Relaxed structures: amorphous La61Al39 oxynitride with 5% N

A learned potential made each cell by melting and quenching, and DFT then relaxed it at 0 K.

A cell of the glass, with its volume free (Al16La25N3O57), relaxed in r2SCAN+rVV10:
101
Lattice="11.4904 0 0 0 11.4904 0 0 0 11.4904" pbc="T T T"
La 6.433 6.945 0.167
La 10.396 9.888 0.247
La 0.695 1.991 0.638
O 9.285 5.197 0.738
O 3.741 9.52 0.732
O 4.172 6.687 0.788
La 5.017 11.487 0.762
O 6.657 1.584 0.946
La 11.321 6.574 0.935
O 2.665 0.45 1.039
O 8.433 10.857 0.991
Al 2.028 10.28 1.338
Al 8.277 1.092 1.402
N 9.809 2.112 1.411
O 0.347 4.256 1.352
La 3.022 4.728 1.58
Al 10.085 3.902 1.702
O 6.491 4.989 1.898
O 0.263 10.938 1.891
N 9.882 8.269 2.038
O 6.579 7.99 2.247
O 1.526 7.03 2.591
O 3.878 2.929 2.731
La 4.16 8.232 2.739
La 8.181 6.174 3.03
La 8.048 9.728 3.039
O 2.437 9.825 3.018
O 5.303 10.767 2.987
O 8.057 0.817 3.165
O 1.055 2.308 3.266
O 9.793 4.409 3.372
La 2.879 0.923 3.624
La 10.46 1.201 3.664
La 0.157 9.056 3.694
La 5.484 4.027 4.027
O 3.598 5.873 3.967
Al 1.897 6.42 4.182
O 9.903 10.474 4.394
Al 7.405 1.097 4.735
Al 1.204 3.297 4.735
Al 5.286 10.652 4.713
O 1.03 5.038 4.81
O 5.979 1.991 5.005
O 7.631 5.121 5.063
O 4.752 9.009 5.108
O 1.068 10.973 5.137
O 6.956 10.907 5.292
O 10.262 7.476 5.372
O 7.333 8.003 5.416
O 1.786 7.656 5.476
O 4.068 0.062 5.553
O 8.852 1.507 5.63
O 2.653 2.848 5.59
O 11.314 2.708 5.691
La 9.962 4.757 5.667
Al 5.804 8.205 6.244
Al 8.823 7.886 6.298
O 5.068 4.198 6.391
La 2.668 9.864 6.462
La 10.824 11.102 6.576
La 3.194 5.537 6.701
Al 7.496 10.477 6.946
La 4.381 2.041 7.032
O 5.095 6.881 7.056
O 8.966 9.523 7.077
Al 8.719 1.936 7.314
La 6.813 5.231 7.448
O 8.99 6.585 7.51
O 6.135 9.502 7.51
O 8.672 3.646 7.572
La 0.006 7.549 7.579
O 7.52 0.583 7.736
O 2.092 0.677 7.651
La 0.862 2.687 7.942
O 0.306 4.999 7.936
O 0.653 9.716 7.888
O 10.164 1.311 8.116
O 3.082 3.797 8.336
O 2.192 6.838 8.509
O 3.59 9.785 8.839
O 5.756 2.347 9.088
Al 5.328 9.65 9.105
Al 6.831 1.006 9.349
Al 1.119 5.708 9.405
La 9.563 5.047 9.632
La 1.866 11.22 9.669
Al 9.986 1.577 9.897
O 7.191 5.373 9.922
O 5.96 11.08 9.921
O 10.843 3.096 10.024
N 11.224 6.744 10.042
O 8.262 1.642 10.15
Al 3.083 3.56 10.073
O 5.447 8.234 10.096
O 2.104 2.088 10.16
O 11.103 0.358 10.511
La 3.098 7.9 10.545
O 2.107 4.981 10.647
La 6.528 3.536 11.32
O 4.27 3.636 11.334
O 1.296 9.386 11.415

A cell of the glass, with its volume free (Al16La25N3O57), relaxed in r2SCAN+rVV10:
101
Lattice="11.513 0 0 0 11.513 0 0 0 11.513" pbc="T T T"
O 4.144 0.929 0.071
O 6.677 1.83 0.164
Al 1.589 4.508 0.189
O 9.663 1.071 0.309
O 4.668 9.482 0.264
La 0.227 11.056 0.458
O 11.435 4.294 0.727
La 9.649 5.731 0.749
La 5.702 7.412 1.114
O 1.963 9.536 1.146
La 4.72 3.106 1.24
La 9.088 8.854 1.55
O 1.655 0.796 1.64
O 2.461 4.19 1.719
O 7.392 10.58 1.785
La 3.628 11.139 1.919
La 8.073 1.444 1.961
O 5.169 5.42 2.247
O 7.822 6.793 2.15
O 10.855 10.101 2.442
O 10.661 7.142 2.539
O 6.521 3.067 2.711
La 1.081 8.274 2.925
O 9.338 4.358 3.04
O 3.429 7.546 3.05
O 10.589 1.677 3.105
O 3.872 1.928 3.05
La 1.38 2.447 3.09
O 5.804 8.628 3.221
Al 6.826 10.055 3.386
La 7.154 5.205 3.536
La 3.28 5.38 3.73
O 5.76 11.396 3.824
Al 9.752 2.935 4.047
O 3.386 9.932 4.325
Al 4.454 8.321 4.384
O 8.292 9.833 4.354
La 10.335 11.188 4.393
La 10.466 5.94 4.622
O 1.276 6.326 4.58
N 8.32 2.012 4.712
La 5.792 2.196 4.716
O 1.431 0.51 5.008
O 0.636 9.292 5.092
O 10.973 3.615 5.152
Al 4.766 10.823 5.169
O 2.458 3.168 5.313
Al 1.976 10.39 5.278
O 3.903 7.038 5.614
O 5.484 4.754 5.657
O 8.251 5.906 5.724
O 5.491 9.333 5.707
Al 2.564 1.537 6.012
N 4.199 0.744 6.081
Al 6.936 5.243 6.7
La 7.697 9.692 6.704
O 9.804 11.096 6.724
O 6.878 0.322 6.842
Al 4.546 5.895 6.824
La 1.673 7.514 6.83
O 2.392 10.053 6.933
La 8.874 1.912 7.038
La 0.954 3.946 7.027
O 11.327 6.084 6.967
Al 5.338 0.775 7.528
O 1.725 1.622 7.583
O 7.687 3.948 7.609
N 6.015 6.365 7.789
O 3.197 5.516 7.992
La 0.3 10.86 8.01
O 10.546 3.476 8.187
O 5.192 2.242 8.418
La 9.446 5.624 8.379
Al 3.374 10.149 8.386
O 3.802 8.469 8.563
O 4.719 11.182 8.732
O 9.372 8.321 8.75
O 0.722 8.5 8.788
Al 5.399 7.678 8.879
O 6.598 8.975 8.997
O 8.249 1.492 9.307
La 3.152 1.779 9.647
O 2.221 10.702 9.636
O 10.837 0.394 9.695
La 6.744 3.355 9.771
Al 3.669 5.454 9.83
Al 10.854 8.022 9.77
Al 8.096 8.754 9.887
O 10.715 6.322 10.13
Al 9.152 0.375 10.273
O 4.735 6.832 10.33
La 10.694 2.897 10.444
O 1.548 3.26 10.402
O 4.389 3.969 10.425
O 8.789 4.35 10.54
O 8.359 10.378 10.515
La 2.613 8.409 10.777
La 5.991 11.116 10.823
O 2.285 5.928 10.877
O 7.884 7.704 11.241
O 10.84 8.887 11.292

A cell of the glass, with its volume free (Al16La25N3O57), relaxed in r2SCAN+rVV10:
101
Lattice="11.4223 0 0 0 11.4223 0 0 0 11.4223" pbc="T T T"
La 6.906 9.558 0.334
O 1.312 10.662 0.43
O 7.98 3.957 0.575
La 6.345 5.766 0.666
O 2.274 7.989 0.816
O 9.373 6.641 0.881
O 4.601 10.04 0.989
La 10.057 11.327 1.184
O 8.295 1.399 1.389
Al 1.338 9.286 1.511
La 4.391 0.837 1.583
O 11.248 1.874 1.599
O 11.133 8.714 1.707
O 6.343 7.788 1.904
O 2.506 2.17 2.014
Al 9.491 8.081 1.991
O 0.354 5.714 2.162
La 2.419 4.634 2.323
N 8.549 9.691 2.308
O 4.693 5.394 2.396
La 4.085 7.929 2.431
La 9.547 4.753 2.593
Al 7.396 1.87 2.816
O 5.805 2.709 2.827
Al 0.999 1.857 2.895
O 7.257 5.276 3.113
O 2.041 9.363 3.12
Al 5.766 4.408 3.421
O 9.49 7.202 3.535
O 6.808 0.384 3.58
O 0.977 0.37 3.816
O 8.493 2.771 3.827
O 2.566 6.464 3.759
O 0.874 3.271 3.91
Al 8.07 10.58 3.883
La 0.444 7.331 4.009
O 3.941 11.366 3.976
La 7.22 7.391 4.181
Al 2.333 10.733 4.173
O 9.32 0.204 4.627
O 4.921 7.915 4.628
O 10.398 5.097 4.849
O 5.202 4.27 5.089
La 5.054 1.752 5.2
Al 8.767 1.81 5.27
Al 11.327 3.694 5.289
O 7.677 9.607 5.386
La 3.531 6.199 5.831
La 11.327 0.001 5.923
O 10.366 2.3 5.889
O 2.17 10.216 5.875
O 10.583 9.225 6.073
La 4.582 9.653 6.054
O 1.204 6.942 6.171
O 7.373 2.052 6.342
O 2.995 2.119 6.395
O 7.309 6.382 6.419
La 9.724 6.33 6.718
Al 8.965 9.772 6.668
O 0.686 4.06 6.785
O 5.193 0.212 6.943
Al 2.2 3.414 7.305
La 6.686 4.205 7.277
O 4.072 7.908 7.507
O 3.396 4.665 7.606
N 9.311 11.362 7.65
O 9.033 4.467 7.787
La 1.126 8.423 7.818
O 8.617 8.516 7.859
La 3.383 0.883 8.381
La 10.452 2.679 8.39
La 6.411 7.698 8.546
La 6.993 0.61 8.588
O 5.319 2.436 8.726
O 1.638 2.485 8.726
O 10.387 6.797 9.049
O 2.022 10.444 9.052
O 6.605 5.481 9.217
Al 9.473 8.269 9.427
O 5.701 9.972 9.405
Al 9.793 11.012 9.382
O 2.014 7.335 9.614
O 8.378 2.414 9.705
La 3.588 5.562 9.745
N 10.789 9.478 9.753
O 11.125 0.691 10.041
La 8.879 5.142 10.137
Al 0.708 10.621 10.202
O 10.895 4.022 10.295
O 7.996 7.914 10.346
Al 4.981 2.587 10.45
La 3.624 9.128 10.42
O 8.5 11.044 10.58
O 3.532 1.563 10.735
O 4.968 7.294 10.689
La 1.231 2.569 11.124
O 4.829 4.155 11.142
O 6.169 1.583 11.27
La 0.423 6.564 11.319
Al 7.796 2.301 11.374
O 2.016 4.818 11.406

A cell of the glass, with its volume free (Al16La25N3O57), relaxed in r2SCAN+rVV10:
101
Lattice="11.5102 0 0 0 11.5102 0 0 0 11.5102" pbc="T T T"
Al 4.286 2.986 0.03
N 2.818 6.287 0.099
La 8.987 2.417 0.727
La 6.968 9.922 0.772
O 11.377 2.704 0.868
O 8.218 4.545 1.103
Al 2.503 7.831 1.16
O 4.829 11.134 1.166
Al 11.136 8.594 1.348
O 10.816 10.33 1.292
O 10.986 5.744 1.459
O 7.362 0.803 1.64
La 4.979 5.766 1.637
O 4.712 2.533 1.661
La 0.77 0.736 1.84
La 1.213 4.387 1.791
Al 5.621 1.032 1.916
O 1.171 8.233 2.194
O 3.815 7.803 2.407
O 10.133 8.08 2.72
Al 7.946 4.624 2.84
Al 10.517 6.375 3.005
O 6.877 9.566 3.038
O 3.286 4.961 3.098
O 2.154 10.989 3.302
O 6.355 5.209 3.393
La 4.275 10.055 3.39
O 10.584 0.602 3.548
O 1.379 2.583 3.46
O 8.313 3.014 3.484
O 8.973 5.833 3.52
O 5.315 0.775 3.637
La 8.277 0.073 3.968
La 3.535 2.718 4.03
La 0.097 9.889 3.986
O 0.285 5.964 4.157
La 8.04 7.879 4.298
La 2.563 7.043 4.383
O 9.323 9.8 4.916
Al 7.985 2.961 5.214
Al 5.595 0.877 5.402
La 11.367 1.902 5.375
O 6.237 2.522 5.434
O 3.623 9.037 5.395
O 0.753 8.214 5.643
La 5.738 4.945 5.824
Al 11.425 6.609 5.816
O 6.63 11.063 5.767
O 9.053 1.723 5.852
O 9.759 7.159 5.94
O 3.951 0.948 5.983
O 6.597 7.076 6.003
O 0.39 11.289 5.975
O 3.24 3.714 6.126
O 8.073 4.379 6.189
O 3.628 6.245 6.304
La 10.41 9.418 7.045
La 2.452 10.796 6.978
Al 2.547 5.058 7.121
N 0.779 5.647 7.13
La 4.786 8.081 7.271
La 8.425 6.25 7.683
O 11.402 2.841 7.78
La 4.243 2.443 7.93
La 6.983 10.582 8.076
O 6.461 1.377 8.25
O 5.966 4.388 8.219
La 8.953 2.447 8.308
Al 11.338 4.583 8.323
O 4.359 10.195 8.41
O 9.242 10.823 8.392
O 6.838 8.21 8.633
O 0.787 9.796 8.633
O 2.526 1.019 8.662
O 2.964 4.403 8.74
O 10.198 7.676 8.676
N 9.615 4.622 8.96
O 3.386 7.323 8.961
La 0.949 7.559 9.249
Al 6.47 4.419 9.906
Al 6.421 1.4 10.006
La 0.777 2.178 9.967
O 0.69 4.962 9.951
O 7.369 5.906 10.102
O 10.039 1.374 10.258
Al 6.946 7.583 10.255
La 10.624 10.491 10.335
O 4.741 1.722 10.429
O 7.346 2.865 10.353
Al 2.459 4.932 10.357
La 3.436 11.043 10.438
O 6.884 11.293 10.4
Al 3.836 7.547 10.603
La 9.667 6.081 11.002
O 1.253 0.2 11.091
O 5.135 4.447 11.083
O 5.473 7.772 11.203
O 11.24 8.084 11.213
O 8.233 8.254 11.24
O 2.898 8.907 11.313
O 2.584 3.411 11.365

A cell of the glass, with its volume free (Al16La25N3O57), relaxed in r2SCAN+rVV10:
101
Lattice="11.4605 0 0 0 11.4605 0 0 0 11.4605" pbc="T T T"
La 0.218 2.514 0.042
O 4.777 4.018 0.358
O 5.734 9.587 0.494
La 11.102 8.39 0.591
O 8.197 11.323 0.637
N 8.745 4.489 0.874
O 8.49 8.563 1.036
O 3.414 8.007 1.138
O 0.714 0.463 1.225
O 2.42 2.593 1.25
Al 10.46 5.136 1.225
Al 2.489 0.752 1.307
O 5.951 7.067 1.541
Al 5.026 8.518 1.727
La 8.108 2.053 1.786
O 5.85 1.693 1.922
O 2.493 5.364 1.903
Al 8.665 10.1 1.857
N 11.421 3.826 2.043
O 10.181 6.513 2.264
Al 2.503 7.063 2.34
O 10.382 10.04 2.26
Al 1.708 3.84 2.35
La 7.77 6.204 2.571
O 1.029 8.025 2.555
Al 11.172 0.109 2.679
O 3.162 0.214 2.823
La 4.755 3.632 2.768
O 9.965 1.342 2.997
O 4.753 9.212 3.288
O 7.741 10.663 3.265
La 5.362 11.455 3.764
O 2.475 3.517 3.877
N 6.027 5.167 3.974
O 3.156 7.115 3.963
La 2.239 9.618 4.04
O 8.11 7.886 4.09
O 0.665 11.384 4.133
La 10.351 3.807 4.166
La 10.615 7.583 4.243
O 7.928 2.774 4.427
Al 7.929 9.525 4.609
La 5.399 7.417 4.938
O 4.811 1.924 5.022
O 0.142 5.64 4.995
Al 7.229 4.311 5.059
O 8.741 5.322 5.128
La 2.152 1.561 5.181
O 9.509 9.865 5.314
La 2.329 5.355 5.392
O 6.408 9.662 5.447
La 9.522 0.889 5.644
O 3.216 10.879 5.618
O 11.411 2.441 5.661
O 0.542 8.654 5.999
O 3.713 6.781 6.685
Al 10.61 9.558 6.656
O 6.723 4.323 6.769
La 6.065 1.997 6.977
O 2.304 3.633 6.969
O 6.721 7.202 7.087
O 7.76 0.208 7.169
Al 3.375 11.105 7.338
La 8.523 5.925 7.418
O 10.918 11.086 7.429
O 9.23 2.438 7.459
O 5.012 0.002 7.627
O 9.658 8.497 7.711
O 2.407 1.08 7.789
La 6.478 9.704 7.802
La 11.294 3.296 7.905
La 1.698 7.59 8.064
La 5.142 5.827 8.28
O 0.063 5.863 8.309
O 2.743 9.802 8.302
Al 2.865 2.72 8.357
O 4.548 3.009 8.756
La 8.761 0.856 9.216
Al 9.486 8.873 9.403
La 0.845 11.05 9.392
O 3.184 6.504 9.488
O 5.452 8.054 9.486
O 10.947 1.55 9.628
O 9.748 4.377 9.606
O 7.241 5.365 9.63
O 1.818 3.184 9.732
Al 10.691 5.848 9.842
O 7.861 9.423 9.829
O 6.368 0.1 9.965
O 9.649 7.259 10.12
O 10.396 10.089 10.223
O 1.284 8.695 10.271
La 3.654 9.188 10.492
O 7.624 2.515 10.6
Al 8.231 4.174 10.568
La 5.153 1.873 10.887
La 7.104 7.343 10.944
La 2.872 4.955 11.04
Al 7.028 10.442 11.103
O 3.143 0.18 11.225
O 0.099 5.689 11.354

A cell of the glass, with its volume free (Al16La25N3O57), relaxed in r2SCAN+rVV10:
101
Lattice="11.5126 0 0 0 11.5126 0 0 0 11.5126" pbc="T T T"
O 1.812 3.379 0.278
N 11.076 5.278 0.329
O 2.773 0.515 0.445
O 6.431 0.302 0.539
O 8.351 9.695 0.705
O 6.05 3.468 0.755
Al 6.665 10.061 0.765
La 1.039 7.502 0.903
La 10.44 2.541 1.016
O 10.734 8.928 1.244
O 4.377 6.78 1.282
N 8.748 6.694 1.433
La 6.597 5.643 1.487
Al 9.071 8.468 1.781
Al 2.054 3.489 2.002
Al 10.274 5.811 1.964
La 3.899 9.021 2.174
La 6.067 1.841 2.348
O 6.116 9.475 2.304
La 1.588 0.339 2.419
O 10.407 0.514 2.351
O 8.369 2.438 2.384
O 3.501 2.562 2.468
O 2.219 5.138 2.461
O 1.637 9.608 2.615
Al 3.707 6.008 2.722
O 0.788 2.576 2.769
O 10.186 4.307 2.851
O 11.357 6.832 3.017
Al 9.011 0.948 3.3
O 5.061 5.122 3.297
O 8.955 8.948 3.502
Al 8.9 3.572 3.7
O 7.461 0.31 3.798
O 3.087 7.268 3.794
La 11.237 9.221 3.93
Al 3.602 2.492 4.278
O 2.974 0.859 4.532
O 7.801 4.579 4.527
O 4.483 9.97 4.47
O 5.327 2.558 4.598
La 1.109 5.559 4.638
La 6.918 9.515 4.552
O 9.372 2.116 4.656
O 0.234 11.306 4.985
La 0.225 2.142 5.158
O 2.56 3.507 5.254
La 5.677 4.977 5.466
Al 3.936 11.261 5.5
O 5.581 7.59 5.675
O 11.102 4.328 5.911
La 7.131 1.571 5.977
La 3.381 8.139 6.078
O 0.262 8.552 6.279
O 8.129 10.444 6.509
O 5.172 0.426 6.596
O 2.291 6.068 6.588
La 9.07 4.908 6.831
O 7.925 6.987 6.753
O 3.076 10.432 6.795
O 6.872 3.651 6.969
La 0.821 10.822 7.225
Al 6.295 7.364 7.286
O 0.693 1.722 7.422
La 9.572 8.513 7.359
O 8.83 1.501 7.626
La 2.508 3.356 7.912
O 5.462 5.974 7.928
Al 8.582 11.309 7.999
O 10.266 6.499 8.179
O 5.952 8.718 8.333
La 1.002 6.602 8.425
O 10.211 10.72 8.448
O 2.865 8.172 8.67
La 4.699 11.201 8.702
La 10.42 2.343 9.037
O 8.885 4.247 9.133
O 0.741 4.146 9.231
La 6.445 4.078 9.223
O 2.957 1.561 9.372
N 7.379 11.008 9.351
O 2.004 10.718 9.462
O 4.007 4.196 9.571
O 8.637 8.454 9.591
Al 7.051 9.233 9.636
O 5.874 1.752 9.743
Al 2.046 9.072 9.956
O 0.363 8.521 10.094
La 4.405 6.944 10.217
La 9.164 6.275 10.424
Al 1.855 0.637 10.454
Al 7.245 0.896 10.53
O 2.057 6.132 10.626
O 6.695 5.973 10.681
O 0.158 0.986 10.821
O 8.873 1.559 10.846
Al 1.051 4.709 10.911
La 10.174 10.299 10.861
O 5.884 9.142 10.979
La 4.093 2.594 11.216
O 2.882 8.747 11.446
